Relaxed crystal structures

CrVO3 (R3c), relaxed in r2SCAN:
{"group": "R3c", "cell": {"a": 4.961, "c": 13.794}, "sites": [["Cr", "6a", 0, 0, 0.348], ["V", "6a", 0, 0, 0.1515], ["O", "18b", 0.309, 0.0031, 0.2516]]}

MnBO3 (C2/c), relaxed in r2SCAN:
{"group": "C2/c", "cell": {"a": 7.753, "b": 4.803, "c": 5.489, "beta": 117.83}, "sites": [["Mn", "4c", 0.25, 0.25, 0], ["B", "4e", 0, 0.2262, 0.25], ["O", "4e", 0, 0.9369, 0.25], ["O", "8f", 0.1463, 0.3714, 0.2339]]}

MnScO3 (Cc), relaxed in r2SCAN:
{"group": "Cc", "cell": {"a": 8.827, "b": 5.295, "c": 5.499, "beta": 122.42}, "sites": [["Mn", "4a", 0.2557, 0.2489, 0.017], ["Sc", "4a", 0.0526, 0.2475, 0.3964], ["O", "4a", 0.5042, 0.382, 0.2287], ["O", "4a", 0.1685, 0.4372, 0.2098], ["O", "4a", 0.3051, 0.9039, 0.2419]]}

MnVO3 (Cc), relaxed in r2SCAN:
{"group": "Cc", "cell": {"a": 8.912, "b": 5.02, "c": 5.416, "beta": 122.82}, "sites": [["V", "4a", 0.2543, 0.2504, 0.035], ["Mn", "4a", 0.0426, 0.2528, 0.4112], ["O", "4a", 0.4903, 0.3907, 0.2238], ["O", "4a", 0.1628, 0.453, 0.2368], ["O", "4a", 0.2973, 0.933, 0.2399]]}
